Relaxed point defects in MgSnO3 (R-3)

Each is one defect in a periodic cell, named by the atoms that it adds and removes. Nearby atoms may have rearranged, and its site needn't be the most stable one. Unless it was free, the lattice is the bulk crystal's, which may come from another functional.

One interstitial Mg atom (Mg17O48Sn16, charge +2), loosely relaxed in r2SCAN:
81
Lattice="-5.2651 -9.1195 0 -10.5302 0 0 -5.2651 -3.0398 -9.402" pbc="T T T"
Mg -10.527 -9.149 -9.12
Mg -13.185 -4.548 -9.119
Mg -7.873 -4.547 -9.119
Mg -15.793 -9.121 -8.805
O -9.633 -7.462 -8.374
O -12.173 -6.167 -8.374
O -9.782 -4.614 -8.373
O -9.474 -10.656 -8.207
O -12.348 -9.255 -8.156
O -6.869 -6.071 -8.155
O -15.016 -4.707 -8.206
O -12.368 -2.916 -8.156
O -7.094 -2.88 -8.208
O -14.723 -10.658 -8.149
O -17.659 -9.278 -8.147
O -14.998 -7.424 -8.149
Sn -13.163 -7.611 -7.299
Sn -7.889 -7.6 -7.298
Sn -10.534 -3.034 -7.298
Sn -5.263 -3.042 -7.339
Sn -10.528 -6.083 -7.206
Sn -13.154 -10.656 -6.749
Sn -18.443 -10.639 -6.747
Sn -15.784 -6.066 -6.748
O -16.611 -10.836 -5.858
O -11.337 -10.823 -5.882
O -13.903 -8.974 -5.861
O -8.684 -8.951 -5.87
O -16.869 -7.556 -5.859
O -11.464 -7.463 -5.923
O -13.935 -6.246 -5.871
O -8.865 -6.2 -5.924
O -11.257 -4.583 -5.925
O -6.018 -4.412 -5.882
O -8.966 -3.05 -5.871
O -14.229 -3.01 -5.881
Mg -10.549 -9.162 -5.069
Mg -7.85 -4.557 -5.068
Mg -13.185 -4.525 -5.068
Mg -15.794 -9.121 -5.005
Mg -10.529 -6.081 -4.701
Mg -5.262 -3.041 -4.397
Mg -13.207 -7.605 -4.335
Mg -7.87 -7.64 -4.334
Mg -10.508 -3.001 -4.333
O -6.827 -9.152 -3.521
O -12.091 -9.113 -3.531
O -15.039 -7.75 -3.52
O -9.8 -7.58 -3.479
O -12.193 -5.96 -3.481
O -7.123 -5.918 -3.532
O -9.595 -4.7 -3.477
O -4.189 -4.606 -3.543
O -12.373 -3.212 -3.53
O -7.155 -3.188 -3.542
O -9.72 -1.34 -3.521
O -4.447 -1.326 -3.542
Sn -5.274 -6.095 -2.654
Sn -7.905 -1.505 -2.654
Sn -2.614 -1.523 -2.654
Sn -10.531 -6.084 -2.196
Sn -15.793 -9.122 -2.063
Sn -10.523 -9.125 -2.103
Sn -13.17 -4.564 -2.103
Sn -7.892 -4.553 -2.104
O -6.059 -4.738 -1.253
O -3.398 -2.883 -1.255
O -6.334 -1.505 -1.254
O -13.963 -9.283 -1.194
O -8.69 -9.246 -1.246
O -6.04 -7.457 -1.196
O -14.189 -6.093 -1.246
O -8.709 -2.909 -1.247
O -11.584 -1.508 -1.195
O -11.277 -7.549 -1.028
O -8.885 -5.996 -1.029
O -11.425 -4.702 -1.028
Mg -5.264 -3.042 -0.597
Mg -13.185 -7.616 -0.282
Mg -7.872 -7.614 -0.284
Mg -10.529 -3.014 -0.282
